Relaxed structures from a DFT study of the etch step CF4(g) → CF3 (on 1 O) + F (on 1 Zr) (CF4 breaking its C-F bond) on bare monoclinic ZrO2(-111)

They can include metastable forms and reference structures, such as a clean host or a free molecule. Learned potentials proposed many of the starting structures, and made any amorphous part.

A slab (CF4O72Zr36), relaxed in r2SCAN+rVV10 with the first 36 atoms held:
113
Lattice="11.9703 0 0 -4.9808 11.1149 0 0 0 25" pbc="T T F"
O 8.003 3.232 6
O 2.352 6.937 6
O -3.298 10.642 6
O 10.682 0.442 6.446
O 5.031 4.147 6.446
O -0.619 7.852 6.446
O 4.436 0.532 6.537
O -1.214 4.237 6.537
O 5.106 7.942 6.537
O 8.232 0.659 6.927
Zr 9.528 2.347 6.899
O 2.582 4.364 6.927
Zr 3.877 6.052 6.899
O -3.069 8.069 6.927
Zr -1.773 9.757 6.899
O 1.8 2.027 7.142
O 8.12 5.732 7.142
O 2.47 9.437 7.142
Zr 3.832 2.599 7.155
Zr -1.819 6.304 7.155
Zr 4.501 10.009 7.155
Zr 6.307 0.128 7.431
Zr 0.589 0.353 7.428
Zr 0.657 3.833 7.431
Zr 6.909 4.058 7.428
Zr 6.976 7.538 7.431
Zr 1.258 7.763 7.428
O 5.876 2.143 7.948
O 0.226 5.848 7.948
O 6.546 9.553 7.948
O -0.562 2.257 8.149
O 5.758 5.962 8.149
O 0.108 9.667 8.149
O 8.593 3.098 8.498
O 2.943 6.803 8.498
O -2.708 10.508 8.498
O 3.775 2.957 9.14
O -1.875 6.659 9.139
O 4.445 10.366 9.138
O 6.692 0.216 9.511
O 1.044 3.92 9.512
O 7.363 7.625 9.51
O 0.241 0.303 9.738
O 6.56 4.007 9.738
O 0.91 7.711 9.738
Zr -0.108 5.772 10.05
Zr 6.211 9.478 10.05
Zr 5.539 2.07 10.053
O 4.25 0.472 10.205
O -1.399 4.177 10.204
O 4.919 7.883 10.2
Zr -0.277 2.291 10.29
Zr 6.042 5.995 10.289
Zr 0.391 9.7 10.288
Zr 8.618 3.608 10.518
Zr 2.967 7.315 10.517
Zr -2.684 11.017 10.518
O 9.741 1.721 10.605
O 4.09 5.427 10.607
O -1.562 9.13 10.603
Zr 8.449 0.126 10.756
Zr 2.803 3.828 10.764
Zr -2.852 7.535 10.757
O 1.779 1.892 11.074
O 8.098 5.596 11.071
O 2.447 9.304 11.066
O 7.299 1.979 11.295
O 1.647 5.682 11.298
O -4.005 9.386 11.297
O 4.564 2.94 11.674
O -1.086 6.647 11.671
O 5.233 10.351 11.67
O -0.254 2.801 12.312
O 6.067 6.512 12.309
O 0.414 10.207 12.309
O 8.906 3.642 12.659
O 3.247 7.356 12.654
O -2.402 11.047 12.655
O 8.113 0.051 12.857
O 2.467 3.757 12.869
O -3.188 7.461 12.859
Zr 1.432 1.839 13.378
Zr 7.684 2.066 13.374
Zr 7.75 5.546 13.378
Zr 2.031 5.776 13.374
Zr 2.1 9.253 13.378
Zr -3.618 9.474 13.377
O 6.54 3.872 13.643
O 0.22 0.167 13.664
Zr 4.51 3.295 13.669
Zr -1.144 7.004 13.654
O 0.888 7.578 13.667
Zr 5.177 10.71 13.652
O 5.759 1.534 13.882
Zr -1.186 3.553 13.91
O 0.107 5.241 13.888
Zr 5.129 7.259 13.905
O 6.429 8.947 13.891
Zr -0.52 10.96 13.907
O 9.552 1.66 14.274
O 3.897 5.389 14.268
O -1.75 9.071 14.276
O 3.305 1.736 14.357
O -2.344 5.457 14.364
O 3.977 9.163 14.362
O 0.338 2.665 14.81
O 6.648 6.363 14.808
O 1.006 10.077 14.807
F 4.939 3.474 16.221
F 2.855 3.88 16.687
C 4.087 3.998 17.135
F 4.393 5.26 17.328
F 4.23 3.319 18.254

A slab (CF4O72Zr36), relaxed in r2SCAN+rVV10 with the first 36 atoms held:
113
Lattice="11.9703 0 0 -4.9808 11.1149 0 0 0 25" pbc="T T F"
O 8.003 3.232 6
O 2.352 6.937 6
O -3.298 10.642 6
O 10.682 0.442 6.446
O 5.031 4.147 6.446
O -0.619 7.852 6.446
O 4.436 0.532 6.537
O -1.214 4.237 6.537
O 5.106 7.942 6.537
O 8.232 0.659 6.927
Zr 9.528 2.347 6.899
O 2.582 4.364 6.927
Zr 3.877 6.052 6.899
O -3.069 8.069 6.927
Zr -1.773 9.757 6.899
O 1.8 2.027 7.142
O 8.12 5.732 7.142
O 2.47 9.437 7.142
Zr 3.832 2.599 7.155
Zr -1.819 6.304 7.155
Zr 4.501 10.009 7.155
Zr 6.307 0.128 7.431
Zr 0.589 0.353 7.428
Zr 0.657 3.833 7.431
Zr 6.909 4.058 7.428
Zr 6.976 7.538 7.431
Zr 1.258 7.763 7.428
O 5.876 2.143 7.948
O 0.226 5.848 7.948
O 6.546 9.553 7.948
O -0.562 2.257 8.149
O 5.758 5.962 8.149
O 0.108 9.667 8.149
O 8.593 3.098 8.498
O 2.943 6.803 8.498
O -2.708 10.508 8.498
O 3.776 2.958 9.138
O -1.874 6.661 9.139
O 4.446 10.368 9.138
O 6.693 0.215 9.511
O 1.043 3.921 9.511
O 7.364 7.626 9.51
O 0.241 0.302 9.738
O 6.56 4.007 9.739
O 0.911 7.712 9.738
Zr -0.109 5.772 10.05
Zr 6.21 9.478 10.05
Zr 5.54 2.069 10.053
O 4.25 0.471 10.202
O -1.4 4.178 10.203
O 4.918 7.883 10.193
Zr -0.277 2.291 10.289
Zr 6.041 5.996 10.288
Zr 0.392 9.701 10.289
Zr 8.617 3.606 10.519
Zr 2.967 7.315 10.517
Zr -2.684 11.019 10.518
O 9.742 1.721 10.605
O 4.092 5.428 10.612
O -1.562 9.131 10.603
Zr 8.448 0.127 10.758
Zr 2.8 3.83 10.759
Zr -2.851 7.538 10.756
O 1.779 1.892 11.07
O 8.099 5.596 11.069
O 2.449 9.303 11.071
O 7.3 1.978 11.296
O 1.647 5.684 11.298
O -4.005 9.388 11.298
O 4.552 2.933 11.667
O -1.085 6.648 11.67
O 5.233 10.348 11.672
O -0.249 2.805 12.309
O 6.076 6.538 12.302
O 0.413 10.205 12.311
O 8.91 3.642 12.66
O 3.252 7.352 12.657
O -2.398 11.052 12.656
O 8.111 0.056 12.86
O 2.465 3.758 12.864
O -3.184 7.463 12.858
Zr 1.435 1.842 13.378
Zr 7.683 2.069 13.38
Zr 7.756 5.549 13.362
Zr 2.035 5.775 13.376
Zr 2.102 9.255 13.38
Zr -3.616 9.477 13.378
O 6.528 3.883 13.58
O 0.222 0.168 13.657
Zr 4.507 3.303 13.656
Zr -1.14 7.004 13.653
O 0.891 7.58 13.67
Zr 5.18 10.713 13.653
O 5.757 1.539 13.871
Zr -1.184 3.551 13.907
O 0.109 5.243 13.888
Zr 5.135 7.26 13.904
O 6.435 8.947 13.907
Zr -0.519 10.965 13.905
O 9.566 1.658 14.265
O 3.901 5.377 14.271
O -1.747 9.075 14.275
O 3.308 1.746 14.363
O -2.344 5.457 14.363
O 3.98 9.164 14.361
O 0.34 2.665 14.808
O 6.648 6.344 14.802
O 1.008 10.085 14.809
F 7.406 2.757 16.153
F 5.313 3.382 16.246
C 6.459 3.289 16.935
F 6.833 4.479 17.326
F 6.265 2.497 17.966

A slab (CF4O72Zr36), relaxed in r2SCAN+rVV10 with the first 36 atoms held:
113
Lattice="11.9703 0 0 -4.9808 11.1149 0 0 0 25" pbc="T T F"
O 8.003 3.232 6
O 2.352 6.937 6
O -3.298 10.642 6
O 10.682 0.442 6.446
O 5.031 4.147 6.446
O -0.619 7.852 6.446
O 4.436 0.532 6.537
O -1.214 4.237 6.537
O 5.106 7.942 6.537
O 8.232 0.659 6.927
Zr 9.528 2.347 6.899
O 2.582 4.364 6.927
Zr 3.877 6.052 6.899
O -3.069 8.069 6.927
Zr -1.773 9.757 6.899
O 1.8 2.027 7.142
O 8.12 5.732 7.142
O 2.47 9.437 7.142
Zr 3.832 2.599 7.155
Zr -1.819 6.304 7.155
Zr 4.501 10.009 7.155
Zr 6.307 0.128 7.431
Zr 0.589 0.353 7.428
Zr 0.657 3.833 7.431
Zr 6.909 4.058 7.428
Zr 6.976 7.538 7.431
Zr 1.258 7.763 7.428
O 5.876 2.143 7.948
O 0.226 5.848 7.948
O 6.546 9.553 7.948
O -0.562 2.257 8.149
O 5.758 5.962 8.149
O 0.108 9.667 8.149
O 8.593 3.098 8.498
O 2.943 6.803 8.498
O -2.708 10.508 8.498
O 3.775 2.957 9.14
O -1.875 6.66 9.136
O 4.444 10.363 9.139
O 6.693 0.215 9.511
O 1.043 3.921 9.511
O 7.362 7.626 9.51
O 0.242 0.303 9.737
O 6.56 4.007 9.738
O 0.911 7.711 9.739
Zr 5.539 2.068 10.049
Zr -0.107 5.772 10.049
Zr 6.211 9.477 10.05
O 4.249 0.472 10.2
O -1.399 4.176 10.205
O 4.92 7.882 10.206
Zr -0.277 2.289 10.29
Zr 6.042 5.995 10.289
Zr 0.391 9.7 10.291
Zr 8.617 3.608 10.517
Zr 2.966 7.31 10.52
Zr -2.684 11.02 10.518
O 9.738 1.72 10.6
O 4.09 5.426 10.605
O -1.56 9.132 10.607
Zr 8.449 0.126 10.758
Zr 2.797 3.832 10.762
Zr -2.853 7.536 10.754
O 1.778 1.894 11.072
O 8.099 5.597 11.068
O 2.448 9.301 11.072
O 7.296 1.977 11.297
O 1.648 5.683 11.302
O -4.004 9.39 11.296
O 4.562 2.941 11.67
O -1.095 6.643 11.66
O 5.236 10.354 11.671
O -0.26 2.785 12.312
O 6.073 6.508 12.308
O 0.418 10.223 12.31
O 8.903 3.642 12.655
O 3.253 7.346 12.665
O -2.4 11.055 12.658
O 8.115 0.051 12.86
O 2.458 3.759 12.865
O -3.185 7.462 12.857
Zr 1.432 1.843 13.383
Zr 7.684 2.065 13.377
Zr 7.755 5.545 13.377
Zr 2.037 5.774 13.389
Zr 2.102 9.252 13.375
Zr -3.614 9.478 13.377
Zr -1.142 7.002 13.641
O 0.878 7.582 13.619
O 0.224 0.167 13.678
Zr 4.511 3.3 13.652
O 6.545 3.87 13.659
Zr 5.181 10.707 13.654
O 5.762 1.535 13.898
Zr -1.192 3.551 13.904
O 0.102 5.238 13.858
Zr 5.138 7.255 13.905
O 6.43 8.946 13.882
Zr -0.517 10.961 13.911
O 9.553 1.665 14.276
O 3.934 5.354 14.251
O -1.747 9.076 14.273
O 3.307 1.753 14.366
O -2.341 5.453 14.363
O 3.98 9.16 14.362
O 0.336 2.675 14.81
O 6.662 6.37 14.806
O 1.003 10.063 14.808
F 1.811 6.258 16.082
F 2.064 4.218 16.77
F 0.151 5.206 16.995
C 1.461 5.356 17.025
F 1.834 5.823 18.199
